Relaxed structures: ScOBr on WSeS

In the stack, the two sheets are strained by up to about 3% to share a cell.

The stack (Br14O14S11Sc14Se11W11), relaxed in r2SCAN+rVV10:
75
Lattice="8.6133 0 0 0.6892 11.4979 0 0 0 26.4834" pbc="T T F"
Se 1.846 0.348 6.995
Se 7.39 1.393 6.997
Se 4.32 2.439 6.997
Se 1.251 3.484 6.996
Se 6.794 4.529 6.996
Se 3.726 5.574 6.996
Se 0.656 6.618 6.995
Se 6.2 7.664 6.994
Se 3.131 8.71 6.993
Se 8.674 9.755 6.993
Se 5.605 10.801 6.994
W 0.005 0.002 8.701
W 5.549 1.046 8.703
W 2.478 2.091 8.703
W 8.022 3.137 8.703
W 4.953 4.182 8.703
W 1.884 5.228 8.702
W 7.427 6.274 8.702
W 4.358 7.319 8.7
W 1.288 8.361 8.697
W 6.832 9.407 8.697
W 3.762 10.454 8.699
S 1.847 0.345 10.239
S 7.389 1.392 10.242
S 4.319 2.438 10.241
S 1.25 3.485 10.237
S 6.796 4.533 10.235
S 3.727 5.576 10.235
S 0.656 6.62 10.239
S 6.198 7.666 10.237
S 3.127 8.711 10.229
S 8.673 9.752 10.224
S 5.606 10.795 10.231
Br 4.615 0.175 13.679
Br 1.023 1.813 13.675
Br 6.043 3.453 13.676
Br 2.448 5.096 13.675
Br 7.472 6.739 13.674
Br 3.883 8.38 13.68
Br 8.901 10.028 13.684
Sc 5.329 1.812 15.65
Sc 1.737 3.456 15.649
Sc 6.758 5.099 15.649
Sc 3.166 6.741 15.649
Sc 8.186 8.383 15.65
Sc 4.592 10.025 15.65
Sc 0.31 0.169 15.65
O 7.127 0.991 16.303
O 3.534 2.634 16.302
O 8.554 4.277 16.303
O 4.961 5.919 16.303
O 1.369 7.561 16.303
O 6.389 9.204 16.302
O 2.796 10.846 16.303
O 4.617 0.169 16.853
O 1.024 1.813 16.852
O 6.044 3.456 16.853
O 2.451 5.098 16.852
O 7.471 6.741 16.852
O 3.878 8.383 16.852
O 8.899 10.025 16.853
Sc 2.821 0.992 17.503
Sc 7.841 2.634 17.502
Sc 4.248 4.276 17.503
Sc 0.654 5.918 17.503
Sc 5.674 7.561 17.503
Sc 2.082 9.205 17.504
Sc 7.103 10.848 17.504
Br 7.127 0.991 19.478
Br 3.534 2.635 19.478
Br 8.555 4.276 19.477
Br 4.961 5.919 19.477
Br 1.368 7.562 19.478
Br 6.388 9.204 19.478
Br 2.797 10.847 19.478
